Relaxed surfaces of LaFe2P2 (I4/mmm)

Miller indices refer to the conventional cell with roughly a = 3.8 Å, c = 11.0 Å. A slab's termination, or an adsorbate's site, needn't be the most stable one. Unless it was free, the lattice is the bulk crystal's, which may come from another functional.

A (001) slab (16 Fe, 8 La and 16 P atoms), relaxed in RPBE:
40
Lattice="5.426 0 0 0 10.8527 0 0 0 26.6957" pbc="T T F"
La 2.713 2.814 8.22
La 0 10.752 8.22
P 2.713 0.033 9.403
P 0 2.68 9.403
P 2.713 5.438 9.487
P 0 8.128 9.487
Fe 1.357 1.357 10.599
Fe 4.07 1.357 10.599
Fe 1.335 4.072 10.589
Fe 4.091 4.072 10.589
Fe 1.357 6.783 10.624
Fe 4.07 6.783 10.624
Fe 1.378 9.494 10.589
Fe 4.048 9.494 10.589
P 2.713 2.724 11.683
P 0 5.428 11.697
P 2.713 8.138 11.697
P 0 10.842 11.683
La 2.713 0.007 13.348
La 0 2.706 13.348
La 2.713 5.42 13.348
La 0 8.146 13.348
P 2.713 2.724 15.012
P 0 5.428 14.999
P 2.713 8.138 14.999
P 0 10.842 15.012
Fe 1.357 1.357 16.097
Fe 4.07 1.357 16.097
Fe 1.335 4.072 16.106
Fe 4.091 4.072 16.106
Fe 1.357 6.783 16.072
Fe 4.07 6.783 16.072
Fe 1.378 9.494 16.106
Fe 4.048 9.494 16.106
P 2.713 5.438 17.209
P 0 8.128 17.209
P 2.713 0.033 17.293
P 0 2.68 17.293
La 2.713 2.814 18.476
La 0 10.752 18.476

A (001) slab with C added as an adsorbate (1 C, 16 Fe, 8 La and 16 P atoms), relaxed in RPBE with the first 26 atoms held:
41
Lattice="5.426 0 0 0 10.8527 0 0 0 26.6957" pbc="T T F"
La 2.713 2.814 6.97
La 0 10.752 6.97
P 2.713 0.033 8.153
P 0 2.68 8.153
P 2.713 5.438 8.237
P 0 8.128 8.237
Fe 1.357 1.357 9.349
Fe 4.07 1.357 9.349
Fe 1.335 4.072 9.339
Fe 4.091 4.072 9.339
Fe 1.378 9.494 9.339
Fe 4.048 9.494 9.339
Fe 1.357 6.783 9.374
Fe 4.07 6.783 9.374
P 2.713 2.724 10.433
P 0 5.428 10.447
P 2.713 8.138 10.447
P 0 10.842 10.433
La 2.713 0.007 12.098
La 0 2.706 12.098
La 2.713 5.42 12.098
La 0 8.146 12.098
P 0 5.428 13.749
P 2.713 8.138 13.749
P 2.713 2.724 13.762
P 0 10.842 13.762
Fe 1.366 1.352 14.824
Fe 4.06 1.352 14.825
Fe 1.333 4.061 14.843
Fe 4.094 4.061 14.843
Fe 1.356 6.78 14.823
Fe 4.07 6.78 14.823
Fe 1.377 9.502 14.853
Fe 4.049 9.502 14.853
P 2.713 5.417 15.932
P 0 8.138 15.935
P 0.001 2.68 16.035
P 2.713 0.028 16.052
La 2.71 2.841 17.438
La 5.425 10.802 17.394
C 0.007 2.334 17.773

A (001) slab with O added as an adsorbate (16 Fe, 8 La, 1 O and 16 P atoms), relaxed in RPBE with the first 26 atoms held:
41
Lattice="5.426 0 0 0 10.8527 0 0 0 26.6957" pbc="T T F"
La 2.713 2.814 6.97
La 0 10.752 6.97
P 2.713 0.033 8.153
P 0 2.68 8.153
P 2.713 5.438 8.237
P 0 8.128 8.237
Fe 1.357 1.357 9.349
Fe 4.07 1.357 9.349
Fe 1.335 4.072 9.339
Fe 4.091 4.072 9.339
Fe 1.378 9.494 9.339
Fe 4.048 9.494 9.339
Fe 1.357 6.783 9.374
Fe 4.07 6.783 9.374
P 2.713 2.724 10.433
P 0 5.428 10.447
P 2.713 8.138 10.447
P 0 10.842 10.433
La 2.713 0.007 12.098
La 0 2.706 12.098
La 2.713 5.42 12.098
La 0 8.146 12.098
P 0 5.428 13.749
P 2.713 8.138 13.749
P 2.713 2.724 13.762
P 0 10.842 13.762
Fe 4.069 1.357 14.838
Fe 1.338 4.076 14.848
Fe 4.069 4.081 14.834
Fe 1.356 6.783 14.838
Fe 4.07 6.783 14.838
Fe 1.375 9.49 14.848
Fe 4.07 9.485 14.834
Fe 1.357 1.357 14.864
P 2.745 0.006 15.993
P 5.395 2.707 15.992
P 2.708 5.423 15.96
P 0.005 8.143 15.96
La 0.159 0.009 17.508
La 2.553 2.704 17.508
O 1.358 1.355 18.731
